Relaxed structures: P-3m1 Ti2O(0001) on P-3m1 AgScSe2(0001)

7 cells of Ti2O(0001) on 4 of AgScSe2(0001), with [1-540] along [11-20]; the film is strained by −0.4% and −0.4% in the plane and +0.3% along its normal. The learned potential PET-MAD placed the film on the substrate, for up to three pairs of terminations. DFT then relaxed up to 6 Å on each side of the interface, with the rest of the substrate held and the rest of the film rigid, and the same atoms of each slab alone.

The interface (16 Ag, 21 O, 16 Sc, 32 Se and 42 Ti atoms), relaxed in r2SCAN+rVV10:
127
Lattice="-7.7702 0 0 3.8851 -6.7291 0 0 0 53.76" pbc="T T F"
Ag 1.921 -3.366 6.792
Ag -0.022 -0.001 6.792
Se -3.848 -4.459 8.12
Se -0.033 -4.499 8.123
Se -5.79 -1.094 8.12
Se -1.976 -1.135 8.123
Sc 0.041 -6.698 9.624
Sc -1.901 -3.333 9.624
Sc 1.905 -3.381 9.716
Sc -0.037 -0.017 9.716
Se -1.936 -5.601 11.155
Se 1.942 -5.605 11.226
Se -3.878 -2.237 11.155
Se 0 -2.241 11.226
Ag -1.942 -3.365 12.955
Ag 1.942 -3.365 12.955
Ag -3.885 0 12.955
Ag 0 0 12.955
Se -3.885 -4.486 14.712
Se 0 -4.486 14.712
Se -5.828 -1.121 14.712
Se -1.942 -1.121 14.712
Sc -1.942 -3.365 16.25
Sc 1.942 -3.365 16.25
Sc -3.885 0 16.25
Sc 0 0 16.25
Se -1.942 -5.608 17.788
Se 1.942 -5.608 17.788
Se -3.885 -2.243 17.788
Se 0 -2.243 17.788
Ag -1.942 -3.365 19.546
Ag 1.942 -3.365 19.546
Ag -3.885 0 19.546
Ag 0 0 19.546
Se -3.885 -4.486 21.303
Se 0 -4.486 21.303
Se -5.828 -1.121 21.303
Se -1.942 -1.121 21.303
Sc -1.942 -3.365 22.841
Sc 1.942 -3.365 22.841
Sc -3.885 0 22.841
Sc 0 0 22.841
Se -1.942 -5.608 24.379
Se 1.942 -5.608 24.379
Se -3.885 -2.243 24.379
Se 0 -2.243 24.379
Ag -1.942 -3.365 26.137
Ag 1.942 -3.365 26.137
Ag -3.885 0 26.137
Ag 0 0 26.137
Se -3.968 -4.544 27.946
Se 0.039 -4.503 27.907
Se -5.976 -1.213 27.899
Se -1.929 -1.095 27.902
Sc -4.045 -0.11 29.194
Sc -1.973 -3.389 29.261
Sc 1.9 -3.419 29.574
Sc -0.081 -0.022 29.579
Se -1.939 -5.638 30.768
Se -3.886 -2.213 30.813
Se 0.129 -2.207 31.224
Se 2.295 -5.374 31.654
Ag -0.099 -6.704 32.244
Ag -2.05 -3.497 32.238
Ti 1.715 -3.431 33.678
Ti -0.52 -1.706 33.95
Ti -3.655 -5.29 34.012
Ti 1.433 -6.208 34.238
Ti -3.387 -2.3 34.176
Ti -0.839 -4.559 34.301
Ti -5.593 -0.618 34.259
Ti -4.393 -3.809 36.248
Ti 2.966 -6.723 36.289
Ti -1.603 -2.837 36.313
Ti -6.577 -1.952 36.289
Ti -2.136 -5.715 36.401
Ti 0.702 -4.751 36.417
Ti -3.797 -0.848 36.375
O -2.705 -4.094 37.64
O -4.898 -2.198 37.633
O -2.108 -1.233 37.637
O -0.454 -6.019 37.69
O 2.358 -5.091 37.651
O 0.082 -3.143 37.656
O -7.106 -0.3 37.657
Ti 1.221 -6.36 38.949
Ti -3.787 -5.395 38.949
Ti -3.235 -2.513 38.945
Ti -1.014 -4.432 38.953
Ti 1.772 -3.471 38.95
Ti -0.456 -1.552 38.952
Ti -5.448 -0.594 38.951
Ti 2.875 -6.68 41.175
Ti -2.12 -5.719 41.175
Ti 0.655 -4.757 41.175
Ti -4.34 -3.796 41.175
Ti -1.565 -2.835 41.175
Ti -6.56 -1.873 41.175
Ti -3.785 -0.912 41.175
O -0.455 -6.039 42.477
O 2.32 -5.077 42.477
O -2.675 -4.116 42.477
O 0.1 -3.155 42.477
O -4.896 -2.194 42.477
O -2.12 -1.232 42.477
O -7.116 -0.271 42.477
Ti 1.213 -6.362 43.746
Ti -3.782 -5.401 43.746
Ti -1.007 -4.439 43.746
Ti 1.768 -3.478 43.746
Ti -3.227 -2.517 43.746
Ti -0.452 -1.555 43.746
Ti -5.447 -0.594 43.746
Ti 2.874 -6.682 46.096
Ti -2.122 -5.72 46.096
Ti 0.653 -4.759 46.096
Ti -4.342 -3.798 46.096
Ti -1.567 -2.836 46.096
Ti -6.562 -1.875 46.096
Ti -3.787 -0.914 46.096
O -0.457 -6.041 46.987
O 2.318 -5.08 46.987
O -2.677 -4.119 46.987
O 0.098 -3.158 46.987
O -4.897 -2.196 46.987
O -2.122 -1.235 46.987
O -7.117 -0.274 46.987

The strained slab of P-3m1 Ti2O(0001) alone (21 O and 42 Ti atoms), relaxed in r2SCAN+rVV10:
63
Lattice="-7.7702 0 0 3.8851 -6.7291 0 0 0 25.92" pbc="T T F"
Ti 1.188 -6.377 6.54
Ti -3.806 -5.416 6.539
Ti -1.03 -4.454 6.539
Ti 1.744 -3.494 6.539
Ti -3.252 -2.532 6.54
Ti -0.475 -1.571 6.539
Ti -5.469 -0.61 6.539
Ti 2.854 -6.698 8.733
Ti -2.141 -5.736 8.732
Ti 0.634 -4.775 8.733
Ti -4.361 -3.814 8.734
Ti -1.586 -2.852 8.733
Ti -6.581 -1.891 8.733
Ti -3.806 -0.93 8.734
O -0.476 -6.057 10.046
O 2.299 -5.096 10.046
O -2.696 -4.134 10.046
O 0.079 -3.173 10.046
O -4.916 -2.212 10.046
O -2.14 -1.25 10.046
O -7.136 -0.289 10.046
Ti 1.188 -6.377 11.352
Ti -3.807 -5.416 11.352
Ti -1.032 -4.455 11.352
Ti 1.743 -3.493 11.352
Ti -3.252 -2.532 11.352
Ti -0.477 -1.571 11.352
Ti -5.472 -0.609 11.352
Ti 2.854 -6.699 13.576
Ti -2.141 -5.738 13.576
Ti 0.634 -4.777 13.576
Ti -4.361 -3.815 13.576
Ti -1.586 -2.854 13.576
Ti -6.581 -1.893 13.576
Ti -3.806 -0.931 13.576
O -0.476 -6.058 14.878
O 2.299 -5.097 14.878
O -2.696 -4.136 14.878
O 0.079 -3.174 14.878
O -4.916 -2.213 14.878
O -2.141 -1.252 14.878
O -7.136 -0.29 14.878
Ti 1.192 -6.381 16.147
Ti -3.803 -5.42 16.147
Ti -1.028 -4.459 16.147
Ti 1.747 -3.497 16.147
Ti -3.248 -2.536 16.147
Ti -0.473 -1.575 16.147
Ti -5.468 -0.613 16.147
Ti 2.853 -6.701 18.496
Ti -2.142 -5.74 18.496
Ti 0.633 -4.778 18.496
Ti -4.362 -3.817 18.496
Ti -1.587 -2.856 18.496
Ti -6.582 -1.894 18.496
Ti -3.808 -0.933 18.496
O -0.477 -6.061 19.388
O 2.297 -5.099 19.388
O -2.698 -4.138 19.388
O 0.077 -3.177 19.388
O -4.918 -2.216 19.388
O -2.143 -1.254 19.388
O -7.138 -0.293 19.388

The interface (16 Ag, 21 O, 16 Sc, 32 Se and 42 Ti atoms), relaxed in r2SCAN+rVV10:
127
Lattice="-7.7702 0 0 3.8851 -6.7291 0 0 0 53.76" pbc="T T F"
Ag 1.921 -3.366 6.594
Ag -0.022 -0.001 6.594
Se -3.848 -4.459 7.922
Se -0.033 -4.499 7.925
Se -5.79 -1.094 7.922
Se -1.976 -1.135 7.925
Sc 0.041 -6.698 9.426
Sc -1.901 -3.333 9.426
Sc 1.905 -3.381 9.518
Sc -0.037 -0.017 9.518
Se -1.936 -5.601 10.957
Se 1.942 -5.605 11.028
Se -3.878 -2.237 10.957
Se 0 -2.241 11.028
Ag -1.942 -3.365 12.757
Ag 1.942 -3.365 12.757
Ag -3.885 0 12.757
Ag 0 0 12.757
Se -3.885 -4.486 14.514
Se 0 -4.486 14.514
Se -5.828 -1.121 14.514
Se -1.942 -1.121 14.514
Sc -1.942 -3.365 16.052
Sc 1.942 -3.365 16.052
Sc -3.885 0 16.052
Sc 0 0 16.052
Se -1.942 -5.608 17.59
Se 1.942 -5.608 17.59
Se -3.885 -2.243 17.59
Se 0 -2.243 17.59
Ag -1.942 -3.365 19.348
Ag 1.942 -3.365 19.348
Ag -3.885 0 19.348
Ag 0 0 19.348
Se -3.885 -4.486 21.105
Se 0 -4.486 21.105
Se -5.828 -1.121 21.105
Se -1.942 -1.121 21.105
Sc -1.942 -3.365 22.643
Sc 1.942 -3.365 22.643
Sc -3.885 0 22.643
Sc 0 0 22.643
Se -1.942 -5.608 24.181
Se 1.942 -5.608 24.181
Se -3.885 -2.243 24.181
Se 0 -2.243 24.181
Ag -1.942 -3.365 25.939
Ag 1.942 -3.365 25.939
Ag -3.885 0 25.939
Ag 0 0 25.939
Se -0.006 -4.492 27.631
Se -1.949 -1.134 27.626
Se -3.902 -4.498 27.686
Se -5.844 -1.139 27.683
Sc 0.019 -6.726 29.174
Sc -1.927 -3.361 29.182
Sc 1.895 -3.394 29.259
Sc -0.048 -0.038 29.251
Se -1.983 -5.648 30.704
Se 1.958 -5.606 30.727
Se -3.922 -2.268 30.731
Se 0.001 -2.247 30.746
Ag -1.946 -3.387 32.145
Ag -3.875 -0.001 32.124
O 0.071 -6.139 34.322
O 2.855 -5.183 34.32
O -2.128 -4.188 34.316
O 0.618 -3.271 34.319
O -4.346 -2.28 34.346
O -1.605 -1.342 34.322
O -6.563 -0.364 34.323
Ti 1.751 -6.46 35.217
Ti -3.249 -5.496 35.184
Ti -5.473 -3.574 35.155
Ti 0.078 -1.65 35.15
Ti -0.475 -4.532 35.264
Ti -2.705 -2.6 35.277
Ti -4.925 -0.692 35.256
Ti -1.592 -5.811 37.586
Ti 1.189 -4.86 37.583
Ti -3.811 -3.897 37.579
Ti -1.03 -2.928 37.591
Ti -6.031 -1.98 37.575
Ti -3.254 -1.003 37.596
Ti -0.474 -0.056 37.569
O 0.074 -6.132 38.862
O 2.855 -5.181 38.856
O -2.145 -4.211 38.859
O 0.634 -3.256 38.859
O -4.365 -2.292 38.858
O -1.587 -1.327 38.861
O -6.582 -0.371 38.856
Ti 1.743 -6.457 40.123
Ti -3.252 -5.495 40.123
Ti -0.477 -4.534 40.123
Ti -5.472 -3.573 40.123
Ti -2.697 -2.612 40.123
Ti 0.078 -1.65 40.123
Ti -4.917 -0.689 40.123
Ti -1.591 -5.817 42.347
Ti 1.184 -4.856 42.347
Ti -3.811 -3.895 42.347
Ti -1.036 -2.933 42.347
Ti -6.031 -1.972 42.347
Ti -3.256 -1.011 42.347
Ti -0.481 -0.049 42.347
O 0.075 -6.135 43.654
O 2.85 -5.174 43.654
O -2.145 -4.212 43.654
O 0.63 -3.251 43.654
O -4.365 -2.29 43.654
O -1.59 -1.328 43.654
O -6.585 -0.367 43.654
Ti 1.743 -6.458 44.931
Ti -3.252 -5.497 44.931
Ti -0.477 -4.536 44.931
Ti -5.472 -3.574 44.931
Ti -2.697 -2.613 44.931
Ti 0.078 -1.652 44.931
Ti -4.917 -0.691 44.931
Ti -1.59 -5.814 47.16
Ti 1.185 -4.853 47.16
Ti -3.81 -3.891 47.16
Ti -1.035 -2.93 47.16
Ti -6.03 -1.969 47.16
Ti -3.255 -1.007 47.16
Ti -0.48 -0.046 47.16

The strained slab of P-3m1 Ti2O(0001) alone (21 O and 42 Ti atoms), relaxed in r2SCAN+rVV10:
63
Lattice="-7.7702 0 0 3.8851 -6.7291 0 0 0 25.92" pbc="T T F"
O 0.066 -6.145 6.563
O 2.841 -5.184 6.563
O -2.154 -4.222 6.563
O 0.621 -3.261 6.563
O -4.374 -2.3 6.563
O -1.599 -1.338 6.563
O -6.594 -0.377 6.563
Ti 1.731 -6.465 7.426
Ti -3.264 -5.503 7.426
Ti -0.489 -4.542 7.426
Ti -5.484 -3.581 7.426
Ti -2.709 -2.62 7.426
Ti 0.066 -1.658 7.426
Ti -4.929 -0.697 7.426
Ti -1.599 -5.824 9.812
Ti 1.176 -4.863 9.812
Ti -3.819 -3.902 9.812
Ti -1.044 -2.94 9.812
Ti -6.039 -1.979 9.812
Ti -3.264 -1.018 9.812
Ti -0.489 -0.056 9.812
O 0.067 -6.144 11.084
O 2.842 -5.182 11.084
O -2.153 -4.221 11.084
O 0.622 -3.26 11.084
O -4.373 -2.299 11.084
O -1.598 -1.337 11.084
O -6.593 -0.376 11.084
Ti 1.733 -6.464 12.347
Ti -3.262 -5.502 12.347
Ti -0.487 -4.541 12.347
Ti -5.482 -3.58 12.347
Ti -2.707 -2.619 12.347
Ti 0.068 -1.657 12.347
Ti -4.927 -0.696 12.347
Ti -1.6 -5.824 14.571
Ti 1.175 -4.863 14.571
Ti -3.82 -3.902 14.571
Ti -1.045 -2.94 14.571
Ti -6.04 -1.979 14.571
Ti -3.265 -1.018 14.571
Ti -0.49 -0.056 14.571
O 0.065 -6.142 15.878
O 2.84 -5.181 15.878
O -2.155 -4.219 15.878
O 0.62 -3.258 15.878
O -4.375 -2.297 15.878
O -1.6 -1.335 15.878
O -6.595 -0.374 15.878
Ti 1.733 -6.465 17.155
Ti -3.262 -5.504 17.155
Ti -0.487 -4.543 17.155
Ti -5.482 -3.581 17.155
Ti -2.707 -2.62 17.155
Ti 0.068 -1.659 17.155
Ti -4.927 -0.698 17.155
Ti -1.599 -5.821 19.383
Ti 1.176 -4.86 19.383
Ti -3.82 -3.898 19.383
Ti -1.044 -2.937 19.383
Ti -6.04 -1.976 19.383
Ti -3.264 -1.014 19.383
Ti -0.489 -0.053 19.383
